Relaxed structures: amorphous Al50Si28Y22 oxynitride with 20% N

A learned potential made each cell by melting and quenching, and DFT then relaxed it at 0 K.

A cell of the glass, with its volume free (Al21N12O49Si11Y9), relaxed in r2SCAN+rVV10:
102
Lattice="10.8108 0 0 0 10.8108 0 0 0 10.8108" pbc="T T T"
O 9.159 2.892 0.073
Si 9.077 1.263 0.314
Al 4.002 7.559 0.289
O 5.675 8.017 0.368
N 2.652 8.928 0.588
Al 3.733 10.577 0.811
O 7.551 5.845 1.231
N 2.406 1.14 1.407
Al 2.281 2.996 1.415
N 1.03 4.427 1.424
Y 0.49 10.237 1.383
Y 9.539 4.533 1.641
O 3.772 6.579 1.755
O 9.541 0.877 1.896
Al 2.471 5.396 2.266
Y 6.33 7.3 2.259
O 4.514 9.954 2.362
O 3.37 3.863 2.611
O 10.775 8.561 2.951
Y 2.599 8.322 3.092
Si 2.23 1.036 3.158
O 6.596 1.24 3.407
Al 9.874 1.728 3.404
N 8.657 3.167 3.42
O 9.681 5.771 3.435
O 8.04 8.199 3.364
N 1.69 10.322 3.495
Al 5.203 0.197 3.588
N 1.022 2.212 3.635
O 1.803 6.278 3.588
Al 9.659 7.476 3.745
O 3.814 1.416 3.753
Al 4.136 3.213 4.065
O 5.924 3.626 4.145
Si 7.242 2.502 4.173
Al 9.255 4.547 4.6
N 6.082 7.071 4.677
Al 7.067 8.656 4.838
Y 0.09 9.789 4.943
O 4.258 5.442 5.04
O 3.476 8.097 4.988
O 5.763 9.961 4.953
N 10.004 1 5.128
Al 6.137 5.127 5.181
Si 0.484 2.145 5.31
O 3.034 3.347 5.432
Y 1.796 5.114 5.395
Si 4.555 7.031 5.414
O 10.259 7.536 5.541
O 7.909 5.111 5.564
N 10.561 3.718 5.691
O 8.43 9.297 5.745
N 7.587 2.291 5.877
N 4.907 1.552 6.423
O 1.51 1.567 6.499
Al 5.154 10.529 6.603
Al 3.218 2.161 6.692
Al 9.126 3.084 6.742
O 1.209 9.246 6.731
Si 6.22 2.512 6.929
O 6.034 4.212 6.929
Al 9.055 8.015 6.9
O 4.833 6.949 7.079
Y 8.307 0.283 7.187
N 2.204 6.237 7.223
O 3.739 9.768 7.246
O 7.593 7.144 7.339
Al 0.949 7.513 7.332
Al 7.344 5.398 7.605
O 6.419 9.958 7.66
Si 2.299 9.722 7.889
O 9.669 1.982 8.011
O 8.65 4.289 7.959
Si 3.645 6.315 8.083
O 10.242 7.212 8.144
O 9.219 9.427 8.189
O 6.8 1.81 8.304
O 3.045 2.581 8.384
O 4.091 4.89 8.698
Y 0.857 1.734 8.829
O 1.827 8.37 8.774
Y 6.162 8.179 8.894
O 2.014 0.023 8.958
O 0.461 3.897 9.309
O 6.819 5.756 9.339
Si 3.93 3.471 9.434
Al 9.522 3.853 9.397
O 4.05 7.308 9.35
Al 9.649 8.307 9.431
Al 6.085 1.304 9.916
O 5.231 2.848 10.081
O 8.183 7.768 10.212
O 9.32 5.386 10.34
O 4.886 0.123 10.384
O 10.383 0.603 10.408
Si 1.586 8.105 10.368
Al 1.362 4.814 10.477
Si 7.884 6.173 10.476
O 1.75 6.508 10.503
O 2.84 3.739 10.637
O 7.611 0.801 10.7
O 0.05 8.569 10.671

A cell of the glass, with its volume free (Al19N12O46Si11Y9), relaxed in r2SCAN+rVV10:
97
Lattice="10.5704 0 0 0 10.5704 0 0 0 10.5704" pbc="T T T"
O 9.971 9.083 0.189
O 8.514 4.696 0.384
Al 8.23 9.151 0.605
O 0.967 3.763 0.833
O 5.518 5.684 0.829
O 3.352 9.021 0.769
O 7.741 7.513 0.876
Y 10.249 0.643 1
O 0.166 6.382 1.063
N 3.901 2.947 1.151
Y 1.193 8.298 1.177
O 6.264 1.085 1.332
Al 3.967 4.909 1.386
N 8.632 2.251 1.683
Al 6.345 6.926 1.73
Al 2.199 2.752 1.778
Si 0.802 5.128 1.807
O 1.496 1.147 1.909
N 8.424 10.124 2.127
Al 4.772 1.554 2.163
Si 7.638 1.019 2.321
O 2.306 5.291 2.35
Si 3.879 9.019 2.413
O 5.147 7.997 2.459
Y 8.314 4.367 2.652
N 3.947 0.067 2.852
O 0.315 9.399 2.85
O 10.455 4.679 3.08
O 4.64 4.817 3.065
O 7.095 6.231 3.196
O 2.656 8.197 3.181
Al 2.397 0.8 3.464
N 2.573 2.709 3.622
Al 9.266 9.428 3.611
O 5.207 2.507 3.726
O 7.292 1.04 3.889
Si 3.983 3.603 3.978
O 9.427 7.741 4.233
O 6.906 8.724 4.505
O 7.827 3.519 4.632
Al 7.82 7.178 4.567
Y 5.073 6.259 4.717
O 10.383 2.1 4.808
Y 1.263 4.236 4.834
O 1.639 0.094 4.874
Al 6.58 2.265 4.866
Y 1.075 8.253 4.866
O 3.632 4.515 5.284
O 9.692 10.159 5.27
Si 0.285 0.721 5.515
O 5.335 0.078 5.666
Al 9.065 2.927 5.747
Si 6.009 9.168 5.759
O 1 6.224 5.877
N 6.97 6.258 5.856
O 4.697 8.142 5.96
O 5.573 2.534 6.32
O 10.21 4.057 6.326
O 8.072 1.963 6.823
Si 4.898 1.108 6.856
O 2.054 8.587 7.031
O 0.457 0.971 7.121
O 3.347 1.112 7.135
O 6.959 9.181 7.086
Al 0.028 5.486 7.199
Si 7.486 6.016 7.416
Al 3.696 7.994 7.449
O 9.118 6.254 7.649
Y 8.627 10.527 7.739
O 7.094 4.474 7.899
O 3.507 6.307 7.929
Al 6.605 2.766 7.972
O 10.194 9.055 8.009
O 5.92 0.935 8.112
Al 1.922 1.084 8.151
Si 1.155 8.868 8.421
N 6.903 6.903 8.761
Al 6.376 8.642 8.752
N 4.529 8.875 8.817
N 0.677 4.96 8.874
O 5.036 3.251 8.955
Al 2.206 5.984 9.122
Y 5.235 5.431 9.215
N 2.11 2.48 9.296
N 1.966 10.136 9.27
O 1.388 7.551 9.401
O 7.351 2.206 9.58
Si 0.815 3.451 9.642
O 10.053 2.463 9.792
Si 3.575 9.802 9.848
N 7.35 9.882 9.754
Al 3.81 2.489 9.925
Y 9.115 6.52 9.923
Al 6.272 0.79 9.965
O 4.367 0.691 10.166
O 3.201 5.38 10.399
Al 8.534 2.999 10.563

A cell of the glass, with its volume free (Al20N12O48Si12Y8), relaxed in r2SCAN+rVV10:
100
Lattice="10.5438 0 0 0 10.5438 0 0 0 10.5438" pbc="T T T"
O 0.746 1.162 0.1
N 1.566 9.033 0.189
Al 3.893 4.013 0.336
Al 5.434 6.758 0.291
O 8.365 9.109 0.282
O 0.014 4.287 0.512
Si 8.285 7.509 0.515
O 4.835 8.426 0.498
N 5.03 2.626 0.851
O 4.565 5.471 1.02
N 7.961 1.412 1.133
O 9.666 6.83 1.117
Al 6.823 3.06 1.181
O 1.813 6.719 1.23
N 6.942 6.929 1.395
N 2.606 3.633 1.598
Si 1.023 1.066 1.701
Si 0.953 3.902 1.816
O 2.622 0.818 1.884
Al 3.749 2.151 2.168
O 0.316 2.438 2.302
Y 1.925 8.9 2.399
O 6.878 4.24 2.595
Y 3.149 5.771 2.635
O 0.362 0.005 2.733
O 5.718 0.615 2.842
Al 7.507 0.658 2.758
Si 7.137 5.929 2.811
Al 10.158 6.487 2.795
Y 5.572 8.721 2.848
N 0.657 4.986 3.102
O 3.665 7.767 3.083
O 7.823 9.506 3.194
O 8.635 5.93 3.433
O 0.361 7.767 3.742
O 4.038 2.348 3.915
O 8.245 1.726 3.95
N 6.145 6.645 3.974
O 3.513 10.223 4.194
Al 5.022 0.77 4.488
Y 10.256 1.205 4.524
Si 0.498 4.447 4.706
O 3.442 5.128 4.739
Y 7.298 3.511 4.824
O 1.464 3.134 4.867
Al 3.207 3.389 5.042
Al 7.832 9.344 4.951
O 5.969 9.751 5.011
O 9.616 3.81 5.305
Al 0.682 7.58 5.481
O 5.954 1.893 5.581
O 0.77 5.755 5.65
Si 6.544 6.759 5.616
Si 2.877 9.771 5.614
O 9.334 10.025 5.606
Al 3.506 6.637 5.682
O 1.532 0.246 5.838
N 2.425 8.148 5.764
N 7.479 8.026 6.239
O 6.814 5.271 6.251
O 5.045 7.358 6.32
O 3.568 3.065 6.747
O 3.986 10.488 6.652
Al 5.906 9.15 6.751
O 10.296 1.796 6.92
O 10.359 7.509 7.022
Al 9.552 3.386 7.073
Al 6.666 1.563 7.177
O 7.833 2.899 7.17
Si 0.961 0.805 7.291
O 3.591 5.714 7.269
O 7.036 10.419 7.313
O 1.425 4.415 7.649
Al 0.363 5.877 7.649
Y 9.041 9.222 7.692
Al 3.775 1.306 7.826
Si 2.993 4.253 7.776
O 2.058 1.567 8.165
Al 4.423 7.008 8.232
O 0.615 10.104 8.251
O 5.384 1.956 8.352
N 9.565 4.676 8.377
O 5.13 8.695 8.375
Y 7.298 4.944 8.46
O 3.571 3.911 9.214
O 5.696 6.243 9.178
O 8.726 0.584 9.26
O 0.715 6.575 9.364
O 3.17 7.184 9.417
N 3.686 0.218 9.541
O 8.426 6.737 9.605
Al 1.784 10.485 9.702
Si 4.875 9.519 9.805
Al 5.099 1.407 10.051
Y 9.439 2.474 10.148
Al 9.911 5.667 10.066
N 6.17 10.505 10.224
O 7.604 3.785 10.327
Si 1.831 7.454 10.287
Si 7.788 0.109 10.512

A cell of the glass, with its volume free (Al21N12O49Si11Y9), relaxed in r2SCAN+rVV10:
102
Lattice="10.7693 0 0 0 10.7693 0 0 0 10.7693" pbc="T T T"
Al 5.11 2.146 0.067
Si 4.543 4.938 0.154
Si 10.038 4.698 0.496
O 9.84 6.351 0.493
N 8.266 0.212 0.657
Al 1.333 0.862 0.691
O 1.31 7.63 0.702
O 4.073 6.277 0.833
O 5.675 0.798 0.987
O 6.759 7.932 1.013
O 5.055 3.634 1.088
Y 3.292 8.207 1.322
O 9.942 8.91 1.372
O 10.685 0.737 1.693
O 2.65 1.461 1.666
Si 9.447 10.414 1.704
Al 10.72 7.371 1.763
O 10.193 4.062 1.968
Al 7.053 0.74 2.083
O 7.793 5.798 2.187
O 7.687 2.264 2.523
Al 6.739 7.276 2.678
Y 6.508 3.994 2.909
Al 9.266 5.201 3.008
N 2.974 9.976 3.131
Si 2.788 0.889 3.176
O 5.448 5.968 3.15
O 8.922 10.669 3.25
O 5.142 8.292 3.341
N 10.491 6.484 3.362
O 6.412 10.544 3.523
Y 9.706 2.164 3.555
N 2.685 7.251 3.557
O 1.986 4.398 3.725
Si 4.32 6.919 3.902
O 7.937 8.083 3.869
O 1.58 1.706 3.997
Al 4.746 9.99 4.034
O 4.161 1.186 4.098
O 8.579 4.066 4.084
Al 1.428 6.008 4.108
Al 1.926 8.899 4.21
Al 7.818 9.819 4.398
Al 9.587 7.634 4.593
N 0.122 8.878 4.636
Si 1.653 3.204 4.761
O 5.436 3.58 4.8
O 0.139 3.379 5.263
Al 4.404 2.331 5.43
O 8.751 1.761 5.518
N 4.577 6.51 5.537
O 2.904 3.167 5.829
Al 5.578 4.976 5.831
O 7.218 5.47 5.781
O 2.243 9.649 5.818
O 1.445 6.156 5.901
N 4.91 9.443 5.9
Al 0.458 9.709 6.216
N 8.291 9.956 6.177
Y 8.892 3.88 6.271
N 9.326 6.82 6.294
Si 9.079 0.621 6.623
Si 5.05 7.819 6.553
O 10.671 0.459 6.817
O 5.074 1.363 6.769
Si 7.775 6.509 6.921
Al 0.247 6.97 6.942
N 6.602 7.694 7.217
Si 4.919 10.536 7.212
O 7.105 3.134 7.295
Y 2.985 5.378 7.36
Al 2.583 8.923 7.366
O 5.014 4.654 7.474
O 3.759 7.639 7.666
N 0.812 8.569 7.733
Al 7.538 9.216 7.705
Al 6.661 1.566 7.998
O 8.476 1.076 8.13
O 3.459 10.335 8.069
O 1.765 3.647 8.203
O 9.918 3.505 8.263
O 7.802 5.533 8.282
N 6.212 10.469 8.311
O 0.529 5.942 8.356
Al 6.411 4.229 8.55
Si 0.4 4.374 8.71
O 8.389 8.576 9.24
O 6.233 2.533 9.493
Al 2.368 2.866 9.687
Y 0.063 8.526 9.848
Al 3.321 10.577 9.83
O 3.615 1.579 9.942
Y 9.283 2.028 9.946
O 3.425 4.261 9.956
O 5.899 5.224 10.008
O 0.879 1.958 10.179
O 0.565 4.416 10.353
Y 7.696 6.456 10.447
Y 6.543 9.727 10.533
O 1.695 10.192 10.466
O 8.689 4.094 10.614
O 4.342 9.435 10.603

A cell of the glass, with its volume free (Al19N12O46Si11Y9), relaxed in r2SCAN+rVV10:
97
Lattice="10.5581 0 0 0 10.5581 0 0 0 10.5581" pbc="T T T"
Al 0.753 3.79 0.025
O 4.792 4.705 0.073
O 0.535 10.311 0.445
N 10.246 2.409 0.708
Al 4.038 3.192 0.658
Al 8.41 2.287 0.932
O 2.342 3.587 0.891
O 9.855 7.549 0.928
Si 2.098 9.968 0.851
O 0.379 5.288 0.959
Al 1.085 7.109 1.145
O 2.885 6.352 1.174
O 5.856 0.442 1.351
O 7.666 9.099 1.408
N 7.362 3.714 1.459
O 1.981 8.594 1.719
O 5.656 6.698 1.816
Y 8.853 5.453 1.892
O 8.405 0.935 2.121
Si 7.145 10.479 2.098
N 2.438 0.404 2.188
Al 9.111 8.392 2.231
Si 4.085 6.786 2.286
O 4.647 2.771 2.37
Y 0.166 0.921 2.546
Y 1.667 4.75 2.848
Al 6.319 3.411 2.957
O 4.278 8.298 2.951
Al 3.448 1.63 3.073
O 0.782 6.812 3.06
O 8.208 7.15 3.112
O 10.204 9.395 3.158
Al 2.986 9.45 3.278
O 10.005 4.235 3.434
N 3.599 5.709 3.44
O 6.692 10.072 3.627
O 2.082 2.513 3.821
O 4.092 0.223 4.045
O 7.714 2.878 4.035
Y 6.323 7.7 4.021
Al 0.568 8.188 4.216
Si 9.228 3.245 4.431
O 5.819 4.466 4.371
O 10.182 1.91 4.561
Si 5.582 0.155 4.731
Si 4.375 5.174 4.789
N 2.242 8.881 4.915
O 5.747 1.665 5.114
Al 1.206 2.304 5.303
O 3.357 4.206 5.545
O 10.026 7.999 5.492
N 4.764 6.604 5.723
O 5.722 9.471 5.755
O 8.996 3.845 5.924
Al 3.056 7.456 5.923
O 7.337 6.961 5.956
Y 6.78 3.17 6.183
O 1.49 0.888 6.421
Al 9.008 7.221 6.549
O 1.951 6.176 6.605
Al 2.587 9.969 6.591
N 0.818 3.334 6.854
Si 6.027 6.466 6.91
Al 2.612 4.416 7.153
O 7.423 1.178 7.284
O 9.623 5.786 7.314
Si 9.884 4.179 7.469
O 6.208 4.949 7.482
Y 7.059 9.487 7.514
O 3.57 2.987 7.636
N 2.975 8.437 7.554
Si 0.855 1.798 7.739
O 3.729 0.315 7.785
O 6.039 7.556 8.094
O 8.748 8.183 8.051
O 8.451 3.421 8.169
Al 2.097 6.972 8.238
N 9.964 1.181 8.387
Si 8.387 1.758 8.472
Si 3.473 1.756 8.662
O 2.891 5.418 8.714
Al 4.012 9.146 8.961
N 1.794 1.771 9.138
O 0.015 4.415 9.055
O 5.787 9.797 9.343
Y 9.71 6.665 9.419
O 1.235 7.265 9.738
Y 6.7 4.118 9.787
N 7.554 1.673 9.939
N 4.583 2.021 9.921
O 4.303 7.564 9.93
Al 0.28 1.16 10.035
Al 5.895 0.829 10.201
Al 3.667 5.949 10.175
O 3.106 9.95 10.206
O 7.784 5.999 10.307
Y 6.382 7.716 10.495

A cell of the glass, with its volume free (Al21N12O49Si11Y9), relaxed in r2SCAN+rVV10:
102
Lattice="10.6653 0 0 0 10.6653 0 0 0 10.6653" pbc="T T T"
O 1.847 10.562 0.052
O 9.451 2.354 0.278
N 6.575 9.931 0.442
Si 6.196 8.329 0.505
O 3.645 6.029 0.616
O 7.342 7.224 0.917
O 1.562 2.233 0.955
Y 7.981 0.797 1.075
O 0.132 4.49 1.15
O 4.002 0.705 1.231
Si 2.372 0.839 1.235
Al 5.003 5.129 1.407
O 9.873 7.786 1.436
N 4.674 3.367 1.478
O 4.961 8.139 1.609
O 2.146 8.309 1.713
Y 1.872 6.179 1.962
Y 8.364 5.812 2.139
Al 0.897 3.265 2.26
O 1.804 0.382 2.682
N 5.947 5.912 2.829
Al 9.532 8.821 2.8
O 6.959 1.5 2.858
O 8.682 10.344 2.917
Si 5.025 7.356 3.037
Y 4.866 1.881 3.144
O 2.025 4.288 3.089
Al 1.957 9.336 3.068
O 10.372 2.621 3.414
O 3.543 6.836 3.527
O 7.675 4.166 3.649
O 0.292 9.266 3.653
O 8.901 7.462 3.763
O 9.881 5.173 3.99
O 5.755 8.314 4.114
Si 6.268 4.858 4.166
O 1.008 6.862 4.23
Al 7.419 0.519 4.298
Y 10.315 0.57 4.334
O 5.071 3.79 4.339
Al 9.204 3.564 4.429
O 2.94 1.84 4.528
Si 10.107 6.632 4.638
N 3.047 9.287 4.572
O 5.742 0.198 4.779
Al 2.56 7.473 5.011
O 8.457 1.997 5.127
Y 2.975 3.949 5.059
Al 2.646 0.328 5.301
Al 4.79 9.469 5.335
N 8.503 10.11 5.526
N 6.583 5.714 5.622
Y 7.396 8.053 5.579
O 1.009 0.071 5.982
O 3.363 6.128 6.013
O 9.447 6.935 6.102
O 3.756 0.102 6.645
N 9.466 3.965 6.559
Al 5.048 6.468 6.562
O 1.584 7.718 6.562
N 5.314 8.274 6.691
O 4.143 3.064 6.784
Al 7.788 4.955 6.841
Al 8.503 2.372 6.878
Al 0.952 9.27 6.997
Si 8.686 10.143 7.197
N 1.74 4.239 7.257
O 7.074 3.327 7.411
Al 2.064 6.221 7.503
O 9.946 9.062 7.601
Si 0.095 4.403 7.655
O 9.123 0.984 7.81
Al 5.395 3.668 7.793
O 5.178 5.4 7.943
O 7.404 9.462 7.898
Al 9.507 7.192 7.996
Al 2.936 3.07 8.051
O 0.19 6.012 8.06
O 7.987 6.123 8.104
Si 3.215 0.098 8.179
O 1.959 9.717 8.332
Al 5.736 8.962 8.367
O 2.331 1.499 8.487
O 3.084 6.697 8.833
O 10.497 3.617 9.118
O 4.348 3.218 9.244
N 4.465 10.205 9.152
Al 4.617 6.081 9.583
O 8.911 7.645 9.632
Y 0.285 1.028 9.724
N 5.767 7.6 9.654
Al 7.412 6.296 9.887
O 0.738 7.939 9.983
Y 2.765 8.493 10.264
O 6.212 1.884 10.414
N 5.988 4.932 10.419
Al 5.24 0.357 10.596
Si 5.369 3.293 10.632
Si 9.811 3.91 10.609
O 8.66 5.036 10.636
Si 10.001 8.423 10.577
O 9.739 10.059 10.65
